Relaxed structures: C2/m TaAs2(20-1) on R32 Ni3Se2(10-11)

6 cells of TaAs2(20-1) on 8 of Ni3Se2(10-11), with [132] along [1-10-1]; the film is strained by +2.8% and −1.7% in the plane and +0.0% along its normal. The learned potential PET-MAD placed the film on the substrate, for up to three pairs of terminations. DFT then relaxed up to 6 Å on each side of the interface, with the rest of the substrate held and the rest of the film rigid, and the same atoms of each slab alone.

The interface (72 As, 72 Ni, 48 Se and 36 Ta atoms), relaxed in r2SCAN+rVV10:
228
Lattice="-8.3799 0 0 -3.9967 -16.7587 0 0 0 38.4" pbc="T T F"
Se -11.424 -15.895 6.883
Se -7.234 -15.895 6.883
Se -7.282 -11.705 6.883
Se -3.092 -11.705 6.883
Se -7.33 -7.515 6.883
Se -3.14 -7.515 6.883
Se -7.379 -3.325 6.883
Se -3.189 -3.325 6.883
Ni -8.179 -13.822 7.193
Ni -3.989 -13.822 7.193
Ni -8.228 -9.632 7.193
Ni -4.038 -9.632 7.193
Ni -8.276 -5.442 7.193
Ni -4.086 -5.442 7.193
Ni -8.324 -1.252 7.193
Ni -4.134 -1.252 7.193
Ni -9.324 -15.865 8.03
Ni -5.134 -15.865 8.03
Ni -9.372 -11.675 8.03
Ni -5.182 -11.675 8.03
Ni -9.42 -7.485 8.03
Ni -5.23 -7.485 8.03
Ni -5.279 -3.296 8.03
Ni -1.089 -3.296 8.03
Se -9.393 -13.757 9.148
Se -5.203 -13.757 9.148
Ni -7.26 -12.598 9.123
Ni -3.07 -12.598 9.123
Se -9.442 -9.567 9.148
Se -5.252 -9.567 9.148
Ni -7.308 -8.409 9.123
Ni -3.118 -8.409 9.123
Se -9.49 -5.377 9.148
Se -5.3 -5.377 9.148
Ni -7.356 -4.219 9.123
Ni -3.166 -4.219 9.123
Se -5.348 -1.188 9.148
Se -1.158 -1.188 9.148
Ni -7.404 -0.029 9.123
Ni -3.214 -0.029 9.123
Se -11.361 -15.722 11.173
Se -7.171 -15.722 11.173
Ni -8.279 -13.658 11.202
Ni -4.089 -13.658 11.202
Se -7.22 -11.532 11.173
Se -3.03 -11.532 11.173
Ni -8.327 -9.468 11.202
Ni -4.137 -9.468 11.202
Se -7.268 -7.343 11.173
Se -3.078 -7.343 11.173
Ni -8.376 -5.279 11.202
Ni -4.186 -5.279 11.202
Se -7.316 -3.153 11.173
Se -3.126 -3.153 11.173
Ni -8.424 -1.089 11.202
Ni -4.234 -1.089 11.202
Ni -9.284 -15.771 12.243
Ni -5.094 -15.771 12.243
Ni -9.332 -11.581 12.243
Ni -5.142 -11.581 12.243
Ni -9.38 -7.391 12.243
Ni -5.19 -7.391 12.243
Ni -5.239 -3.202 12.243
Ni -1.049 -3.202 12.243
Ni -7.309 -8.447 13.247
Ni -7.368 -0.051 13.236
Se -9.332 -13.665 13.339
Se -5.152 -13.661 13.324
Ni -7.241 -12.566 13.318
Ni -3.034 -12.573 13.318
Se -9.436 -9.523 13.315
Se -5.209 -9.514 13.318
Ni -3.116 -8.419 13.265
Se -9.436 -5.289 13.316
Se -5.258 -5.293 13.301
Ni -7.328 -4.2 13.291
Ni -3.14 -4.204 13.27
Se -5.285 -1.137 13.322
Se -1.114 -1.133 13.294
Ni -3.19 -0.051 13.251
Se -11.28 -15.705 15.277
Se -7.113 -15.717 15.297
Se -7.282 -7.337 15.269
Se -3.127 -7.298 15.307
Ni -4.136 -5.218 15.346
Ni -8.325 -1.105 15.294
Ni -8.216 -13.593 15.426
Ni -4.043 -13.637 15.386
Ni -8.403 -9.482 15.393
Ni -4.11 -9.446 15.411
Ni -8.301 -5.226 15.38
Se -7.239 -3.154 15.431
Se -3.051 -3.173 15.405
Ni -4.122 -1.089 15.381
Se -7.257 -11.481 15.468
Se -2.994 -11.546 15.536
Ni -9.185 -15.755 16.319
Ni -5.002 -15.78 16.298
Ni -9.394 -7.31 16.258
Ni -5.219 -7.337 16.373
Ni -5.136 -11.545 16.528
Ni -0.979 -3.227 16.547
Ni -5.183 -3.143 16.572
Ni -9.53 -11.482 17.201
Se -5.323 -13.773 17.369
Se -5.269 -9.373 17.413
Ni -7.413 -8.447 17.382
Se -5.253 -5.303 17.398
Se -0.939 -1.071 17.37
Ni -7.234 -0.087 17.396
Se -9.358 -13.782 17.477
Se -9.668 -9.175 17.527
Se -9.305 -5.378 17.492
Se -5.072 -0.972 17.497
Ni -6.989 -16.721 17.553
Ni -7.264 -12.562 17.596
Ni -3.133 -4.279 17.598
Ni -3.23 -12.821 17.68
Ni -7.314 -4.138 17.886
Ni -3.309 -7.968 18.041
As -9.985 -11.245 19.591
As -7.818 -8.344 19.638
As -2.639 -6.145 19.633
As -3.69 -2.974 19.574
As -5.838 -16.705 19.672
As -3.603 -13.91 19.689
As -6.657 -11.646 19.668
As -8.724 -3.246 19.686
As -6.878 -0.491 19.7
As -5.875 -5.569 19.802
As -8.759 -14.489 19.889
As -4.537 -8.876 19.88
Ta -6.167 -14.138 20.43
Ta -10.356 -8.655 20.415
Ta -8.425 -5.799 20.38
Ta -4.299 -0.327 20.352
Ta -4.101 -11.441 20.452
Ta -6.292 -3.036 20.464
Ta -4.011 -15.924 21.493
Ta -8.215 -10.345 21.493
Ta -2.06 -1.976 21.487
Ta -10.284 -13.135 21.568
Ta -6.173 -7.542 21.556
Ta -4.104 -4.768 21.551
As -9.819 -15.754 22.082
As -7.703 -12.871 22.11
As -5.681 -10.129 22.127
As -3.574 -7.321 22.066
As -1.553 -4.533 22.096
As -7.886 -1.737 22.098
As -6.575 -16.123 22.302
As -10.774 -10.535 22.328
As -8.742 -7.748 22.33
As -6.713 -4.945 22.347
As -4.598 -2.18 22.329
As -4.501 -13.328 22.351
As -4.196 -15.755 24.22
As -10.499 -12.97 24.249
As -8.443 -10.162 24.226
As -6.375 -7.38 24.247
As -4.317 -4.582 24.239
As -2.26 -1.782 24.222
As -9.302 -16.168 24.448
As -7.24 -13.375 24.448
As -5.177 -10.582 24.448
As -3.114 -7.789 24.448
As -9.431 -4.996 24.448
As -7.369 -2.203 24.448
Ta -6.748 -15.955 25.051
Ta -4.686 -13.162 25.051
Ta -2.623 -10.369 25.051
Ta -8.94 -7.576 25.051
Ta -6.877 -4.783 25.051
Ta -4.814 -1.99 25.051
Ta -10.889 -14.877 26.153
Ta -8.826 -12.084 26.153
Ta -6.764 -9.291 26.153
Ta -4.701 -6.497 26.153
Ta -2.638 -3.704 26.153
Ta -0.575 -0.911 26.153
As -8.34 -14.671 26.756
As -6.277 -11.878 26.756
As -4.214 -9.084 26.756
As -2.151 -6.291 26.756
As -8.468 -3.498 26.756
As -6.406 -0.705 26.756
As -5.067 -15.07 26.968
As -3.004 -12.277 26.968
As -9.321 -9.484 26.968
As -7.259 -6.691 26.968
As -5.196 -3.898 26.968
As -3.133 -1.105 26.968
As -11.081 -14.695 28.838
As -9.018 -11.902 28.838
As -6.955 -9.109 28.838
As -4.893 -6.316 28.838
As -2.83 -3.523 28.838
As -0.767 -0.73 28.838
As -7.814 -15.127 29.083
As -5.752 -12.334 29.083
As -3.689 -9.54 29.083
As -1.626 -6.747 29.083
As -7.943 -3.954 29.083
As -5.881 -1.161 29.083
Ta -5.262 -14.889 29.696
Ta -3.199 -12.096 29.696
Ta -9.516 -9.303 29.696
Ta -7.453 -6.509 29.696
Ta -5.391 -3.716 29.696
Ta -3.328 -0.923 29.696
Ta -11.439 -16.617 30.731
Ta -9.377 -13.824 30.731
Ta -7.314 -11.031 30.731
Ta -5.251 -8.238 30.731
Ta -3.188 -5.444 30.731
Ta -1.125 -2.651 30.731
As -8.928 -16.327 31.426
As -6.865 -13.534 31.426
As -4.802 -10.741 31.426
As -2.739 -7.948 31.426
As -9.056 -5.155 31.426
As -6.994 -2.362 31.426
As -3.503 -14.067 31.593
As -9.82 -11.274 31.593
As -7.758 -8.48 31.593
As -5.695 -5.687 31.593
As -3.632 -2.894 31.593
As -1.569 -0.101 31.593

The strained slab of C2/m TaAs2(20-1) alone (72 As and 36 Ta atoms), relaxed in r2SCAN+rVV10:
108
Lattice="-8.3799 0 0 -3.9967 -16.7587 0 0 0 25.6" pbc="T T F"
As -3.648 -14.019 6.808
As -9.965 -11.226 6.808
As -7.902 -8.433 6.808
As -5.839 -5.64 6.808
As -3.776 -2.847 6.808
As -1.714 -0.053 6.808
As -8.704 -14.545 6.951
As -6.641 -11.752 6.951
As -4.578 -8.959 6.951
As -2.516 -6.166 6.951
As -8.833 -3.373 6.952
As -6.77 -0.58 6.951
Ta -6.166 -14.252 7.651
Ta -4.103 -11.459 7.651
Ta -10.42 -8.666 7.65
Ta -8.357 -5.873 7.65
Ta -6.295 -3.08 7.651
Ta -4.232 -0.287 7.651
Ta -3.99 -15.959 8.72
Ta -10.307 -13.166 8.72
Ta -8.244 -10.373 8.72
Ta -6.181 -7.58 8.72
Ta -4.119 -4.787 8.72
Ta -2.056 -1.994 8.72
As -9.799 -15.727 9.269
As -7.736 -12.934 9.269
As -5.673 -10.141 9.269
As -3.61 -7.348 9.269
As -1.548 -4.555 9.269
As -7.865 -1.762 9.269
As -6.546 -16.169 9.543
As -4.483 -13.376 9.543
As -10.8 -10.583 9.543
As -8.737 -7.79 9.543
As -6.674 -4.997 9.543
As -4.612 -2.204 9.543
As -4.193 -15.769 11.433
As -10.51 -12.976 11.433
As -8.447 -10.183 11.433
As -6.384 -7.39 11.433
As -4.322 -4.597 11.433
As -2.259 -1.804 11.433
As -9.306 -16.181 11.656
As -7.243 -13.387 11.656
As -5.18 -10.594 11.656
As -3.117 -7.801 11.656
As -9.435 -5.008 11.656
As -7.372 -2.215 11.656
Ta -6.752 -15.968 12.258
Ta -4.689 -13.175 12.258
Ta -2.626 -10.381 12.258
Ta -8.943 -7.588 12.258
Ta -6.88 -4.795 12.258
Ta -4.818 -2.002 12.258
Ta -10.893 -14.889 13.361
Ta -8.83 -12.096 13.361
Ta -6.767 -9.303 13.361
Ta -4.704 -6.51 13.361
Ta -2.642 -3.716 13.361
Ta -0.579 -0.923 13.361
As -8.343 -14.683 13.963
As -6.28 -11.89 13.963
As -4.217 -9.097 13.963
As -2.155 -6.304 13.963
As -8.472 -3.51 13.963
As -6.409 -0.717 13.963
As -5.07 -15.083 14.176
As -3.007 -12.289 14.176
As -9.325 -9.496 14.176
As -7.262 -6.703 14.176
As -5.199 -3.91 14.176
As -3.136 -1.117 14.176
As -11.084 -14.708 16.046
As -9.021 -11.915 16.046
As -6.959 -9.121 16.046
As -4.896 -6.328 16.046
As -2.833 -3.535 16.046
As -0.77 -0.742 16.046
As -7.818 -15.139 16.29
As -5.755 -12.346 16.29
As -3.692 -9.553 16.29
As -1.629 -6.76 16.29
As -7.947 -3.966 16.29
As -5.884 -1.173 16.29
Ta -5.265 -14.901 16.904
Ta -3.202 -12.108 16.904
Ta -9.519 -9.315 16.904
Ta -7.457 -6.522 16.904
Ta -5.394 -3.728 16.904
Ta -3.331 -0.935 16.904
Ta -11.443 -16.629 17.939
Ta -9.38 -13.836 17.939
Ta -7.317 -11.043 17.939
Ta -5.254 -8.25 17.939
Ta -3.192 -5.457 17.939
Ta -1.129 -2.663 17.939
As -8.931 -16.339 18.634
As -6.868 -13.546 18.634
As -4.805 -10.753 18.634
As -2.743 -7.96 18.634
As -9.06 -5.167 18.634
As -6.997 -2.374 18.634
As -3.506 -14.079 18.801
As -9.823 -11.286 18.801
As -7.761 -8.493 18.801
As -5.698 -5.7 18.801
As -3.635 -2.906 18.801
As -1.573 -0.113 18.801
